Relaxed structures: Fm-3m SnF3(100) on F-43m DyNiSb(100)

1 cell of SnF3(100) on 2 of DyNiSb(100), with [01-1] along [001]; the film is strained by +2.5% and +2.5% in the plane and −0.3% along its normal. The learned potential PET-MAD placed the film on the substrate, for up to three pairs of terminations. DFT then relaxed up to 6 Å on each side of the interface, with the rest of the substrate held and the rest of the film rigid, and the same atoms of each slab alone.

The interface (14 Dy, 30 F, 14 Ni, 14 Sb and 10 Sn atoms), relaxed in r2SCAN+rVV10:
82
Lattice="4.4503 4.4503 0 -4.4503 4.4503 0 0 0 56" pbc="T T F"
Ni -2.224 4.453 6.691
Sb -2.228 2.236 7.841
Sb -2.227 6.668 7.839
Dy 0.083 4.453 7.882
Dy 4.364 4.454 7.881
Ni 0 2.228 9.456
Ni 0 6.678 9.456
Dy -2.227 2.232 11.021
Sb 0.006 4.45 11.021
Sb 4.44 4.451 11.022
Dy -2.225 6.669 11.02
Ni -2.225 4.45 12.593
Ni 2.225 4.45 12.593
Dy 0 0 14.167
Sb -2.225 2.225 14.167
Sb 2.225 2.225 14.167
Dy 0 4.45 14.167
Ni 0 2.225 15.74
Ni 0 6.675 15.74
Sb 0 0 17.313
Dy -2.225 2.225 17.313
Dy 2.225 2.225 17.313
Sb 0 4.45 17.313
Ni -2.225 4.45 18.887
Ni 2.225 4.45 18.887
Dy 0 0 20.46
Sb -2.225 2.225 20.46
Sb 2.225 2.225 20.46
Dy 0 4.45 20.46
Ni 0 2.225 22.034
Ni 0 6.675 22.034
Dy -2.208 2.224 23.584
Dy 2.209 2.224 23.582
Sb 0.001 8.88 23.619
Sb 0.001 4.47 23.654
Ni 2.212 4.45 25.173
Ni -2.206 4.45 25.171
Sb -2.138 2.224 26.679
Sb 2.152 2.219 26.674
Dy 0.002 8.71 26.805
Dy 0.006 4.657 26.962
Ni 0.012 2.194 27.911
F -0.02 8.092 28.956
F 0.013 5.223 29.214
Sn 0.093 1.765 30.3
F 1.994 6.741 30.52
Sn 0.032 6.789 30.493
F -1.942 6.704 30.567
F 0.037 8.575 31.437
F 0.049 5.823 32.205
F 0.128 2.346 32.446
F -1.863 2.133 34.442
Sn 0.126 2.275 34.449
Sn 0.127 6.724 34.448
F 0.271 0.285 34.451
F 2.114 2.426 34.454
F -0.023 4.264 34.452
F 0.119 2.274 36.435
F 0.13 6.728 36.791
Sn 0.127 2.274 38.775
F -2.336 2.426 38.781
F 0.271 4.735 38.778
F -1.863 6.583 38.769
Sn 0.126 6.725 38.776
F -0.023 8.714 38.779
F 0.119 6.724 40.763
F 0.13 2.278 41.118
F 0.271 0.285 43.105
F -1.863 2.133 43.096
Sn 0.126 2.275 43.103
F 2.114 2.426 43.108
F -0.023 4.264 43.106
Sn 0.127 6.724 43.102
F 0.121 2.285 45.134
F 0.194 6.863 45.315
F -1.938 6.845 47.001
F -4.352 4.435 47.101
F 0.075 4.861 47.209
Sn 0.206 2.287 47.319
F -2.374 2.401 47.302
Sn 0.085 6.85 47.309
F -0.167 7.001 49.192

The strained slab of Fm-3m SnF3(100) alone (30 F and 10 Sn atoms), relaxed in r2SCAN+rVV10:
40
Lattice="4.4503 4.4503 0 -4.4503 4.4503 0 0 0 34.56" pbc="T T F"
F -0.068 6.983 6.917
Sn -0.012 2.482 8.741
F -0.092 0.178 8.829
F 2.303 2.575 8.846
Sn -0.101 7.029 8.815
F -2.569 2.587 9.057
F -0.112 5.052 9.076
F -0.281 7.236 10.781
F 0.113 2.336 10.882
F 0.279 0.317 12.917
F -1.856 2.165 12.908
Sn 0.134 2.307 12.915
F 2.122 2.458 12.92
F -0.016 4.295 12.918
Sn 0.135 6.756 12.914
F 0.126 2.306 14.902
F 0.138 6.76 15.257
Sn 0.135 2.306 17.241
F -2.328 2.458 17.247
F 0.279 4.767 17.244
F -1.856 6.615 17.235
Sn 0.134 6.757 17.242
F -0.016 8.746 17.245
F 0.126 6.756 19.229
F 0.137 2.309 19.584
F 0.279 0.317 21.572
F -1.856 2.165 21.563
Sn 0.134 2.307 21.57
F 2.122 2.458 21.574
F -0.016 4.295 21.572
Sn 0.135 6.756 21.568
F 0.128 2.317 23.601
F 0.202 6.895 23.782
F -1.931 6.877 25.468
F -4.345 4.467 25.567
F 0.083 4.893 25.675
Sn 0.214 2.319 25.786
F -2.366 2.433 25.768
Sn 0.093 6.882 25.775
F -0.16 7.033 27.658
